Relaxed structures from a DFT study of the etch step (*O)Si(OH)3 + HCOOH(g) → *OH + Si(OCHO)(OH)3(g) (HCOOH breaking the last Si-O back bond; once the site has reacted with 1 H2O) on α-quartz SiO2(0001) with 9.7 geminal silanols per nm²

They can include metastable forms and reference structures, such as a clean host or a free molecule. Learned potentials proposed many of the starting structures, and made any amorphous part.

A slab (H30O85Si35), relaxed in r2SCAN+rVV10 with the first 56 atoms held:
150
Lattice="12.8783 0 0 -6.4392 11.153 0 0 0 27.5" pbc="T T F"
O 4.898 0.035 6
H 0.004 0.703 6.009
O 0.299 1.628 6
H 8.283 2.296 6.009
O 8.578 3.221 6
H 3.683 3.89 6.009
O 3.978 4.815 6
H -0.916 5.483 6.009
O -0.621 6.408 6
H 7.363 7.076 6.009
O 7.658 8.001 6
H 2.764 8.669 6.009
O 3.058 9.595 6
H -1.836 10.263 6.009
H 6.634 0.006 6.192
H 2.035 1.599 6.192
H 10.314 3.192 6.192
H 5.714 4.786 6.192
H 1.115 6.379 6.192
H -3.484 7.972 6.192
H 4.794 9.565 6.192
O 7.541 0.274 6.441
O 2.942 1.867 6.441
O -1.658 3.46 6.441
O 6.621 5.053 6.441
O 2.022 6.647 6.441
O -2.578 8.24 6.441
O 5.701 9.833 6.441
Si 4.106 0.968 7.098
Si -0.493 2.562 7.098
Si 7.786 4.155 7.098
Si 3.187 5.748 7.098
Si -1.413 7.341 7.098
Si 6.866 8.935 7.098
Si 2.267 10.528 7.098
O 9.677 0.513 7.697
O 5.077 2.107 7.697
O 0.478 3.7 7.697
O 8.757 5.293 7.697
O 4.157 6.887 7.697
O -0.442 8.48 7.697
O -5.042 10.073 7.697
O -0.869 1.538 8.291
O 7.41 3.131 8.291
O 2.81 4.724 8.291
O -1.789 6.317 8.291
O 6.49 7.911 8.291
O 1.891 9.504 8.291
O -2.709 11.097 8.291
Si 10.744 0.739 8.89
Si 6.144 2.333 8.89
Si 1.545 3.926 8.89
Si -3.054 5.519 8.89
Si 5.225 7.113 8.89
Si 0.625 8.706 8.89
Si -3.974 10.299 8.89
O 6.631 0.911 9.47
O 2.041 2.525 9.521
O 10.298 4.103 9.489
O 5.7 5.697 9.494
O 1.114 7.291 9.482
O -3.496 8.883 9.491
O 4.779 10.468 9.472
O 10.058 1.577 10.089
O 5.474 3.16 10.104
O 0.85 4.77 10.082
O 9.147 6.364 10.099
O 4.492 7.935 10.066
O -0.057 9.541 10.095
O -4.648 11.141 10.092
Si 1.742 1.474 10.716
Si 10.015 3.069 10.699
Si 5.419 4.659 10.7
Si 0.829 6.261 10.692
Si -3.779 7.858 10.708
Si 4.429 9.429 10.66
Si -0.104 11.04 10.683
O 4.869 0.118 11.315
O 0.27 1.698 11.336
O 2.959 9.685 11.271
O 8.56 3.297 11.361
O 3.957 4.845 11.36
O -0.621 6.512 11.359
O 7.654 8.11 11.385
O 7.431 0.133 11.846
O -1.736 3.298 11.834
O 6.549 4.897 11.831
O 1.965 6.473 11.823
O -2.645 8.104 11.842
O 5.507 9.606 11.836
O 2.853 1.653 11.888
Si 2.325 10.605 12.443
Si 4.161 0.94 12.508
Si -0.432 2.603 12.476
Si 7.846 4.207 12.492
Si 3.258 5.776 12.485
Si -1.327 7.426 12.489
Si 6.856 9.015 12.473
O 9.836 0.549 12.93
H -4.188 10.263 12.904
O 0.628 3.707 12.983
O 8.896 5.303 13.034
O 4.339 6.855 12.992
O -0.282 8.526 13.038
O -5.153 10.284 12.955
O 5.178 2 13.154
O 1.951 9.727 13.747
O -2.726 11.028 13.655
O -0.859 1.75 13.778
O 7.389 3.327 13.763
O 2.811 4.924 13.784
O -1.765 6.55 13.772
O 6.48 8.152 13.784
Si 10.745 0.863 14.246
Si 1.545 4.048 14.274
Si -3.042 5.702 14.292
Si 5.253 7.226 14.282
Si 0.736 8.806 14.275
Si 6.187 2.426 14.351
O 1.494 7.502 14.863
O 4.976 10.733 14.943
O 7.01 1.211 15.04
O 2.252 2.788 15
O 6.034 5.992 14.98
H -5.41 10.917 14.993
O -2.347 4.461 15.062
H 1.054 6.66 15.105
H 4.552 9.877 15.132
O 9.841 1.803 15.237
H 10.151 3.564 15.171
H 5.637 5.128 15.203
Si -3.162 10.803 15.213
H 6.593 0.38 15.33
H 8.889 1.591 15.263
H 1.791 1.972 15.264
H -0.323 4.79 15.277
O 0.635 4.96 15.286
H 8.017 6.544 15.273
O 8.974 6.709 15.254
H 3.355 7.865 15.258
O 4.306 8.078 15.304
H 4.388 3.131 15.441
O 5.325 3.372 15.372
O -0.051 9.655 15.421
O 1.754 0.127 15.526
H -3.347 8.465 15.472
O -2.817 9.274 15.62
H -0.957 9.362 15.63
O 4.271 0.625 16.051
H 4.177 0.687 17.004

A slab (CH32O87Si35), relaxed in r2SCAN+rVV10 with the first 56 atoms held:
155
Lattice="12.8783 0 0 -6.4392 11.153 0 0 0 27.5" pbc="T T F"
O 4.898 0.035 6
H 0.004 0.703 6.009
O 0.299 1.628 6
H 8.283 2.296 6.009
O 8.578 3.221 6
H 3.683 3.89 6.009
O 3.978 4.815 6
H -0.916 5.483 6.009
O -0.621 6.408 6
H 7.363 7.076 6.009
O 7.658 8.001 6
H 2.764 8.669 6.009
O 3.058 9.595 6
H -1.836 10.263 6.009
H 6.634 0.006 6.192
H 2.035 1.599 6.192
H 10.314 3.192 6.192
H 5.714 4.786 6.192
H 1.115 6.379 6.192
H -3.484 7.972 6.192
H 4.794 9.565 6.192
O 7.541 0.274 6.441
O 2.942 1.867 6.441
O -1.658 3.46 6.441
O 6.621 5.053 6.441
O 2.022 6.647 6.441
O -2.578 8.24 6.441
O 5.701 9.833 6.441
Si 4.106 0.968 7.098
Si -0.493 2.562 7.098
Si 7.786 4.155 7.098
Si 3.187 5.748 7.098
Si -1.413 7.341 7.098
Si 6.866 8.935 7.098
Si 2.267 10.528 7.098
O 9.677 0.513 7.697
O 5.077 2.107 7.697
O 0.478 3.7 7.697
O 8.757 5.293 7.697
O 4.157 6.887 7.697
O -0.442 8.48 7.697
O -5.042 10.073 7.697
O -0.869 1.538 8.291
O 7.41 3.131 8.291
O 2.81 4.724 8.291
O -1.789 6.317 8.291
O 6.49 7.911 8.291
O 1.891 9.504 8.291
O -2.709 11.097 8.291
Si 10.744 0.739 8.89
Si 6.144 2.333 8.89
Si 1.545 3.926 8.89
Si -3.054 5.519 8.89
Si 5.225 7.113 8.89
Si 0.625 8.706 8.89
Si -3.974 10.299 8.89
O 6.651 0.91 9.448
O 2.046 2.529 9.533
O 10.311 4.103 9.48
O 5.68 5.692 9.5
O 1.116 7.301 9.504
O -3.502 8.879 9.484
O 4.781 10.469 9.472
O 10.048 1.574 10.083
O 5.475 3.153 10.11
O 0.844 4.773 10.077
O 9.147 6.361 10.101
O 4.491 7.936 10.065
O -0.064 9.55 10.089
O -4.635 11.142 10.099
Si 1.745 1.474 10.725
Si 10.001 3.069 10.682
Si 5.404 4.651 10.707
Si 0.827 6.257 10.704
Si -3.781 7.857 10.704
Si 4.425 9.43 10.657
Si -0.095 11.054 10.668
O 4.884 0.182 11.291
O 0.261 1.689 11.324
O 8.539 3.314 11.313
O 2.954 9.687 11.267
O 3.942 4.811 11.375
O -0.623 6.509 11.37
O 7.652 8.107 11.382
O 7.433 0.147 11.834
O -1.766 3.278 11.836
O 6.532 4.902 11.836
O 1.957 6.439 11.848
O -2.642 8.114 11.83
O 5.501 9.602 11.834
O 2.838 1.651 11.919
Si 2.323 10.615 12.435
Si 4.167 0.945 12.516
Si -0.46 2.578 12.464
Si 7.834 4.195 12.471
Si 3.238 5.72 12.516
Si -1.334 7.432 12.492
Si 6.846 9.001 12.473
O 9.836 0.556 12.92
H -4.194 10.25 12.9
O 0.591 3.69 12.969
O 8.882 5.286 13.028
O 4.321 6.782 13.044
O -0.283 8.524 13.045
O -5.16 10.264 12.967
O 5.13 2.008 13.24
O -2.707 10.962 13.599
O 7.393 3.273 13.709
O 1.945 9.746 13.741
O -0.86 1.722 13.771
O 2.766 4.844 13.8
O -1.797 6.565 13.77
O 6.457 8.13 13.772
Si 10.738 0.849 14.246
Si 1.426 4.087 14.286
Si -3.07 5.709 14.288
Si 5.251 7.199 14.307
Si 0.738 8.822 14.277
Si 6.219 2.395 14.386
O 1.509 7.531 14.872
O 4.96 10.711 14.935
H -5.35 10.962 14.886
O 7.048 1.158 15.021
O 6.068 6 15.023
O -2.357 4.478 15.063
H 1.047 6.691 15.091
H 4.537 9.856 15.132
O 9.848 1.796 15.24
H 1.693 1.896 15.152
H 10.152 3.578 15.175
O 0.541 5.112 15.202
O 8.939 6.71 15.243
Si -3.122 10.833 15.18
H 6.628 0.334 15.332
H 8.897 1.576 15.277
O 1.865 2.86 15.256
H -0.414 4.918 15.258
H 5.723 5.114 15.257
H 7.981 6.533 15.269
H 3.348 7.858 15.26
O 4.302 8.057 15.323
O 1.789 0.219 15.421
O -0.049 9.67 15.424
O 5.535 3.402 15.472
H -3.364 8.507 15.456
O -2.841 9.309 15.644
H -0.941 9.373 15.673
O 4.323 0.645 15.984
H 4.961 3.059 16.173
H 4.046 1.206 16.729
H 1.921 3.198 16.858
O 4.033 2.616 17.792
O 1.95 3.469 17.825
C 3.103 3.175 18.353
H 3.166 3.493 19.401

A slab (CH32O87Si35), relaxed in r2SCAN+rVV10 with the first 56 atoms held:
155
Lattice="12.8783 0 0 -6.4392 11.153 0 0 0 27.5" pbc="T T F"
O 4.898 0.035 6
H 0.004 0.703 6.009
O 0.299 1.628 6
H 8.283 2.296 6.009
O 8.578 3.221 6
H 3.683 3.89 6.009
O 3.978 4.815 6
H -0.916 5.483 6.009
O -0.621 6.408 6
H 7.363 7.076 6.009
O 7.658 8.001 6
H 2.764 8.669 6.009
O 3.058 9.595 6
H -1.836 10.263 6.009
H 6.634 0.006 6.192
H 2.035 1.599 6.192
H 10.314 3.192 6.192
H 5.714 4.786 6.192
H 1.115 6.379 6.192
H -3.484 7.972 6.192
H 4.794 9.565 6.192
O 7.541 0.274 6.441
O 2.942 1.867 6.441
O -1.658 3.46 6.441
O 6.621 5.053 6.441
O 2.022 6.647 6.441
O -2.578 8.24 6.441
O 5.701 9.833 6.441
Si 4.106 0.968 7.098
Si -0.493 2.562 7.098
Si 7.786 4.155 7.098
Si 3.187 5.748 7.098
Si -1.413 7.341 7.098
Si 6.866 8.935 7.098
Si 2.267 10.528 7.098
O 9.677 0.513 7.697
O 5.077 2.107 7.697
O 0.478 3.7 7.697
O 8.757 5.293 7.697
O 4.157 6.887 7.697
O -0.442 8.48 7.697
O -5.042 10.073 7.697
O -0.869 1.538 8.291
O 7.41 3.131 8.291
O 2.81 4.724 8.291
O -1.789 6.317 8.291
O 6.49 7.911 8.291
O 1.891 9.504 8.291
O -2.709 11.097 8.291
Si 10.744 0.739 8.89
Si 6.144 2.333 8.89
Si 1.545 3.926 8.89
Si -3.054 5.519 8.89
Si 5.225 7.113 8.89
Si 0.625 8.706 8.89
Si -3.974 10.299 8.89
O 6.638 0.911 9.467
O 2.044 2.526 9.524
O 10.295 4.102 9.488
O 5.699 5.697 9.496
O 1.116 7.292 9.482
O -3.494 8.885 9.491
O 4.783 10.469 9.473
O 10.051 1.574 10.086
O 5.474 3.16 10.105
O 0.849 4.771 10.081
O 9.147 6.366 10.099
O 4.489 7.935 10.064
O -0.055 9.542 10.095
O -4.65 11.14 10.092
Si 1.741 1.474 10.717
Si 10 3.066 10.694
Si 5.417 4.658 10.702
Si 0.831 6.262 10.693
Si -3.775 7.86 10.709
Si 4.424 9.428 10.656
Si -0.099 11.043 10.682
O 4.872 0.13 11.306
O 0.266 1.704 11.332
O 8.543 3.293 11.347
O 2.952 9.687 11.262
O 3.954 4.841 11.36
O -0.618 6.517 11.358
O 7.659 8.122 11.387
O 7.432 0.135 11.849
O -1.758 3.29 11.835
O 6.543 4.898 11.836
O 1.967 6.471 11.824
O -2.642 8.103 11.844
O 5.496 9.598 11.838
O 2.846 1.642 11.896
Si 2.326 10.603 12.442
Si 4.156 0.926 12.511
Si -0.445 2.607 12.468
Si 7.837 4.195 12.492
Si 3.256 5.769 12.489
Si -1.325 7.425 12.493
Si 6.847 9.011 12.475
O 9.844 0.541 12.928
H -4.214 10.285 12.915
O 0.599 3.732 12.962
O 8.894 5.282 13.037
O 4.338 6.841 13.003
O -5.181 10.29 12.972
O -0.285 8.523 13.052
O 5.158 1.979 13.188
O -2.738 10.979 13.626
O 1.959 9.717 13.741
O -0.853 1.75 13.775
O 7.379 3.304 13.752
O 2.801 4.91 13.783
O -1.765 6.536 13.765
O 6.479 8.141 13.783
Si 10.75 0.86 14.245
Si 1.522 4.047 14.254
Si -3.039 5.686 14.29
Si 5.256 7.215 14.29
Si 0.745 8.802 14.282
Si 6.189 2.405 14.368
O 1.503 7.491 14.858
O 4.988 10.732 14.941
H -5.337 10.82 14.875
O 7.026 1.192 15.041
O 2.194 2.749 14.952
O 6.042 5.985 14.987
H 1.701 1.932 15.111
O -2.337 4.449 15.06
H 1.059 6.655 15.107
H 4.561 9.878 15.136
O 9.844 1.797 15.234
H 10.16 3.554 15.178
H 5.654 5.119 15.22
Si -3.102 10.767 15.206
H 8.893 1.581 15.267
H -0.329 4.783 15.284
O 0.631 4.949 15.29
H 8.023 6.532 15.277
O 8.981 6.694 15.252
H 3.362 7.861 15.268
O 4.313 8.073 15.312
H 6.61 0.378 15.377
O 5.365 3.371 15.401
O -0.019 9.653 15.439
O 1.763 0.015 15.503
H -3.29 8.434 15.453
H 4.454 3.097 15.574
O -2.754 9.237 15.602
H -0.908 9.346 15.692
O 4.266 0.61 16.058
H 3.856 1.054 16.838
H 1.18 0.78 16.975
O 0.834 1.403 17.661
O 3.004 1.931 18.001
C 1.82 2.067 18.226
H 1.439 2.79 18.956

A slab (CH32O87Si35), relaxed in r2SCAN+rVV10 with the first 56 atoms held:
155
Lattice="12.8783 0 0 -6.4392 11.153 0 0 0 27.5" pbc="T T F"
O 4.898 0.035 6
H 0.004 0.703 6.009
O 0.299 1.628 6
H 8.283 2.296 6.009
O 8.578 3.221 6
H 3.683 3.89 6.009
O 3.978 4.815 6
H -0.916 5.483 6.009
O -0.621 6.408 6
H 7.363 7.076 6.009
O 7.658 8.001 6
H 2.764 8.669 6.009
O 3.058 9.595 6
H -1.836 10.263 6.009
H 6.634 0.006 6.192
H 2.035 1.599 6.192
H 10.314 3.192 6.192
H 5.714 4.786 6.192
H 1.115 6.379 6.192
H -3.484 7.972 6.192
H 4.794 9.565 6.192
O 7.541 0.274 6.441
O 2.942 1.867 6.441
O -1.658 3.46 6.441
O 6.621 5.053 6.441
O 2.022 6.647 6.441
O -2.578 8.24 6.441
O 5.701 9.833 6.441
Si 4.106 0.968 7.098
Si -0.493 2.562 7.098
Si 7.786 4.155 7.098
Si 3.187 5.748 7.098
Si -1.413 7.341 7.098
Si 6.866 8.935 7.098
Si 2.267 10.528 7.098
O 9.677 0.513 7.697
O 5.077 2.107 7.697
O 0.478 3.7 7.697
O 8.757 5.293 7.697
O 4.157 6.887 7.697
O -0.442 8.48 7.697
O -5.042 10.073 7.697
O -0.869 1.538 8.291
O 7.41 3.131 8.291
O 2.81 4.724 8.291
O -1.789 6.317 8.291
O 6.49 7.911 8.291
O 1.891 9.504 8.291
O -2.709 11.097 8.291
Si 10.744 0.739 8.89
Si 6.144 2.333 8.89
Si 1.545 3.926 8.89
Si -3.054 5.519 8.89
Si 5.225 7.113 8.89
Si 0.625 8.706 8.89
Si -3.974 10.299 8.89
O 6.635 0.914 9.474
O 2.047 2.529 9.527
O 10.307 4.099 9.473
O 5.697 5.699 9.502
O 1.12 7.298 9.49
O -3.495 8.883 9.49
O 4.782 10.469 9.473
O 10.038 1.567 10.079
O 5.474 3.162 10.104
O 0.85 4.773 10.079
O 9.145 6.361 10.1
O 4.488 7.934 10.064
O -0.063 9.549 10.092
O -4.643 11.144 10.093
Si 1.748 1.477 10.723
Si 9.981 3.064 10.669
Si 5.412 4.657 10.706
Si 0.833 6.262 10.696
Si -3.785 7.857 10.705
Si 4.423 9.428 10.655
Si -0.102 11.048 10.691
O 4.885 0.159 11.341
O 0.266 1.711 11.324
O 8.515 3.307 11.288
O 2.95 9.68 11.261
O 3.946 4.835 11.36
O -0.622 6.516 11.351
O 7.647 8.117 11.375
O -1.798 3.27 11.831
O 1.964 6.464 11.835
O -2.655 8.094 11.846
O 5.491 9.599 11.838
O 7.436 0.129 11.854
O 2.847 1.655 11.906
O 6.53 4.897 11.851
Si -0.475 2.6 12.449
Si 2.325 10.588 12.446
Si 4.152 0.943 12.549
Si 7.833 4.177 12.47
Si 3.244 5.743 12.502
Si -1.336 7.418 12.485
Si 6.848 9.016 12.467
O 9.842 0.523 12.94
O 0.527 3.768 12.939
O -5.182 10.296 12.949
H -4.213 10.291 12.94
O 8.904 5.247 13.027
O 4.329 6.794 13.047
O -0.297 8.519 13.043
O 5.125 1.999 13.269
O -2.753 10.981 13.641
O 7.408 3.239 13.7
O 1.956 9.692 13.739
O -0.856 1.742 13.763
O 2.763 4.859 13.772
O -1.764 6.521 13.759
O 6.479 8.138 13.769
Si 10.76 0.84 14.245
Si 1.487 3.984 14.215
Si -3.034 5.662 14.279
Si 5.28 7.197 14.301
Si 0.735 8.783 14.271
Si 6.228 2.385 14.4
O 1.484 7.456 14.835
O 2.091 2.654 14.885
O 5.008 10.716 14.937
O 7.048 1.14 15.035
H 1.636 1.808 15.047
O -2.306 4.428 15.044
O 6.101 5.992 14.997
H -5.377 10.801 15.015
H 1.015 6.632 15.053
H 4.588 9.86 15.137
H 10.185 3.536 15.167
Si -3.128 10.764 15.226
H 8.915 1.553 15.285
O 9.865 1.773 15.251
H -0.352 4.724 15.284
O 0.617 4.86 15.328
H 5.753 5.112 15.252
H 8.015 6.483 15.262
O 8.976 6.647 15.251
H 3.394 7.84 15.287
O 4.342 8.055 15.331
H 6.621 0.326 15.36
H -3.313 8.426 15.442
O -0.024 9.613 15.444
O 1.77 0.051 15.542
O 5.58 3.41 15.487
O -2.772 9.224 15.589
H -0.932 9.332 15.666
O 4.316 0.542 16.075
H 4.987 3.121 16.2
H 3.993 1.142 16.769
H 1.779 4.871 16.879
O 2.688 4.618 17.134
C 2.724 3.33 17.418
O 3.774 2.736 17.537
H 1.748 2.847 17.561

A slab (CH32O87Si35), relaxed in r2SCAN+rVV10 with the first 56 atoms held:
155
Lattice="12.8783 0 0 -6.4392 11.153 0 0 0 27.5" pbc="T T F"
O 4.898 0.035 6
H 0.004 0.703 6.009
O 0.299 1.628 6
H 8.283 2.296 6.009
O 8.578 3.221 6
H 3.683 3.89 6.009
O 3.978 4.815 6
H -0.916 5.483 6.009
O -0.621 6.408 6
H 7.363 7.076 6.009
O 7.658 8.001 6
H 2.764 8.669 6.009
O 3.058 9.595 6
H -1.836 10.263 6.009
H 6.634 0.006 6.192
H 2.035 1.599 6.192
H 10.314 3.192 6.192
H 5.714 4.786 6.192
H 1.115 6.379 6.192
H -3.484 7.972 6.192
H 4.794 9.565 6.192
O 7.541 0.274 6.441
O 2.942 1.867 6.441
O -1.658 3.46 6.441
O 6.621 5.053 6.441
O 2.022 6.647 6.441
O -2.578 8.24 6.441
O 5.701 9.833 6.441
Si 4.106 0.968 7.098
Si -0.493 2.562 7.098
Si 7.786 4.155 7.098
Si 3.187 5.748 7.098
Si -1.413 7.341 7.098
Si 6.866 8.935 7.098
Si 2.267 10.528 7.098
O 9.677 0.513 7.697
O 5.077 2.107 7.697
O 0.478 3.7 7.697
O 8.757 5.293 7.697
O 4.157 6.887 7.697
O -0.442 8.48 7.697
O -5.042 10.073 7.697
O -0.869 1.538 8.291
O 7.41 3.131 8.291
O 2.81 4.724 8.291
O -1.789 6.317 8.291
O 6.49 7.911 8.291
O 1.891 9.504 8.291
O -2.709 11.097 8.291
Si 10.744 0.739 8.89
Si 6.144 2.333 8.89
Si 1.545 3.926 8.89
Si -3.054 5.519 8.89
Si 5.225 7.113 8.89
Si 0.625 8.706 8.89
Si -3.974 10.299 8.89
O 6.62 0.907 9.472
O 2.033 2.529 9.54
O 10.307 4.108 9.498
O 5.701 5.696 9.488
O 1.118 7.294 9.483
O -3.485 8.885 9.481
O 4.777 10.468 9.474
O 10.056 1.579 10.088
O 5.482 3.164 10.104
O 0.852 4.773 10.082
O 9.142 6.371 10.094
O 4.489 7.932 10.066
O -0.063 9.537 10.094
O -4.66 11.143 10.078
Si 1.744 1.462 10.73
Si 10.015 3.07 10.701
Si 5.427 4.661 10.698
Si 0.838 6.263 10.693
Si -3.774 7.87 10.704
Si 4.426 9.426 10.657
Si -0.125 11.036 10.682
O 4.853 0.106 11.324
O 2.949 9.678 11.261
O 0.267 1.683 11.353
O 8.562 3.307 11.363
O 3.966 4.843 11.359
O -0.606 6.506 11.371
O 7.654 8.143 11.367
O 7.417 0.129 11.842
O 6.559 4.92 11.824
O 1.979 6.477 11.819
O -2.631 8.095 11.828
O 5.492 9.601 11.842
O 2.844 1.645 11.909
O -1.746 3.278 11.853
Si 2.307 10.594 12.427
Si 4.169 0.953 12.517
Si -0.441 2.581 12.488
Si 7.859 4.236 12.485
Si 3.268 5.774 12.481
Si -1.317 7.438 12.484
Si 6.882 9.059 12.459
O 9.826 0.537 12.912
O -5.065 10.298 12.865
O 0.608 3.685 13.013
O 8.914 5.331 13.022
O 4.357 6.848 12.986
O -0.266 8.535 13.031
O 5.203 2.078 13.052
O 1.957 9.732 13.745
H -5.192 10.695 13.745
O -0.877 1.706 13.786
O 7.399 3.375 13.768
O 2.809 4.921 13.777
O -1.751 6.58 13.782
O 6.498 8.199 13.782
O -2.58 11.14 13.77
Si 10.666 0.912 14.241
Si 6.171 2.467 14.292
Si 1.547 4.048 14.278
Si -3.037 5.74 14.288
Si 5.268 7.268 14.258
Si 0.744 8.808 14.274
O 1.518 7.506 14.853
O 6.974 1.235 14.98
O 2.247 2.787 15.014
O 6.013 6.052 15.02
H 4.456 9.848 15.009
O -2.35 4.504 15.074
H 1.085 6.663 15.099
O 4.724 10.793 15.123
H 8.825 1.691 15.226
H 1.803 1.939 15.178
O 9.776 1.91 15.177
H 10.13 3.613 15.165
H 5.627 5.169 15.185
O 8.973 6.748 15.241
H 3.357 7.923 15.209
O 4.302 8.172 15.229
O 1.775 0.066 15.34
H 6.551 0.417 15.295
O 5.306 3.4 15.322
H -0.311 4.821 15.275
O 0.651 4.973 15.292
H 8.014 6.591 15.255
Si -3.078 10.812 15.259
H 4.38 3.135 15.437
O -0.035 9.644 15.434
H -3.302 8.489 15.469
O -2.772 9.28 15.691
H -0.936 9.341 15.653
H -5.177 10.951 16.145
O 4.277 0.606 16.221
H 4.919 10.845 16.754
H 4.225 0.487 17.171
O -5.731 10.612 17.651
O 4.9 10.79 17.755
C 6.093 10.638 18.26
H 6.056 10.532 19.351
